Relaxed crystal structures

MgV3O9 (C2/c), relaxed in r2SCAN:
{"group": "C2/c", "cell": {"a": 14.189, "b": 7.21, "c": 10.144, "beta": 127.15}, "sites": [["Mg", "4c", 0.25, 0.25, 0], ["V", "4e", 0, 0.4643, 0.25], ["V", "8f", 0.1231, 0.1031, 0.1823], ["O", "4a", 0, 0, 0], ["O", "8f", 0.0748, 0.3264, 0.2007], ["O", "8f", 0.0932, 0.3878, 0.9023], ["O", "8f", 0.1688, 0.0266, 0.8451], ["O", "8f", 0.2313, 0.131, 0.1689]]}

MgMnO3 (R-3), relaxed in r2SCAN:
{"group": "R-3", "cell": {"a": 4.931, "c": 13.706}, "sites": [["Mg", "6c", 0, 0, 0.1409], ["Mn", "6c", 0, 0, 0.342], ["O", "18f", 0.0174, 0.3752, 0.9224]]}

CaV4O9 (P4/n), relaxed in r2SCAN:
{"group": "P4/n", "origin": 2, "cell": {"a": 8.295, "c": 5.011}, "sites": [["Ca", "2c", 0.25, 0.25, 0.3376], ["V", "8g", 0.0366, 0.6592, 0.1288], ["O", "2a", 0.25, 0.75, 0], ["O", "8g", 0.0004, 0.3226, 0.5577], ["O", "8g", 0.0437, 0.1428, 0.0345]]}

In2V2O7 (C2/m), relaxed in r2SCAN:
{"group": "C2/m", "cell": {"a": 6.349, "b": 9.127, "c": 5.135, "beta": 100.08}, "sites": [["In", "4g", 0, 0.313, 0], ["V", "4i", 0.2495, 0, 0.3983], ["O", "2c", 0, 0, 0.5], ["O", "4i", 0.427, 0, 0.7241], ["O", "8j", 0.2293, 0.1665, 0.2075]]}

In2V2O7 (Fd-3m), relaxed in r2SCAN:
{"group": "Fd-3m", "origin": 2, "cell": {"a": 9.839}, "sites": [["In", "16d", 0.5, 0.5, 0.5], ["V", "16c", 0, 0, 0], ["O", "48f", 0.3318, 0.125, 0.125], ["O", "8b", 0.375, 0.375, 0.375]]}

Ti2V4O9 (P-3c1), relaxed in r2SCAN:
{"group": "P-3c1", "cell": {"a": 5.023, "c": 13.923}, "sites": [["Ti", "4c", 0, 0, 0.1488], ["V", "4d", "1/3", "2/3", 0.0095], ["V", "4d", "1/3", "2/3", 0.3192], ["O", "6f", 0.3023, 0, 0.25], ["O", "12g", 0.0202, 0.3464, 0.9153]]}
